Relaxed crystal structures

LuB2 (P6/mmm), relaxed in r2SCAN:
{"group": "P6/mmm", "cell": {"a": 3.23, "c": 3.691}, "sites": [["Lu", "1a", 0, 0, 0], ["B", "2d", "1/3", "2/3", 0.5]]}

CrB2 (P6/mmm), relaxed in r2SCAN:
{"group": "P6/mmm", "cell": {"a": 2.964, "c": 3.082}, "sites": [["Cr", "1a", 0, 0, 0], ["B", "2d", "1/3", "2/3", 0.5]]}

CrB2 (P6/mmm), no spin, relaxed in r2SCAN:
{"group": "P6/mmm", "cell": {"a": 2.968, "c": 2.908}, "sites": [["Cr", "1a", 0, 0, 0], ["B", "2d", "1/3", "2/3", 0.5]]}

MnB2 (P6/mmm), relaxed in r2SCAN:
{"group": "P6/mmm", "cell": {"a": 3.005, "c": 3.021}, "sites": [["Mn", "1a", 0, 0, 0], ["B", "2d", "1/3", "2/3", 0.5]]}

MnB2 (P6/mmm), no spin, relaxed in r2SCAN:
{"group": "P6/mmm", "cell": {"a": 2.92, "c": 2.979}, "sites": [["Mn", "1a", 0, 0, 0], ["B", "2d", "1/3", "2/3", 0.5]]}

HfBe2 (P6/mmm), relaxed in r2SCAN:
{"group": "P6/mmm", "cell": {"a": 3.778, "c": 3.17}, "sites": [["Hf", "1a", 0, 0, 0], ["Be", "2d", "1/3", "2/3", 0.5]]}

FeB2 (P6/mmm), relaxed in r2SCAN:
{"group": "P6/mmm", "cell": {"a": 2.98, "c": 3.166}, "sites": [["Fe", "1a", 0, 0, 0], ["B", "2d", "1/3", "2/3", 0.5]]}

FeB2 (P6/mmm), relaxed in r2SCAN:
{"group": "P6/mmm", "cell": {"a": 2.983, "c": 2.924}, "sites": [["Fe", "1a", 0, 0, 0], ["B", "2d", "1/3", "2/3", 0.5]]}
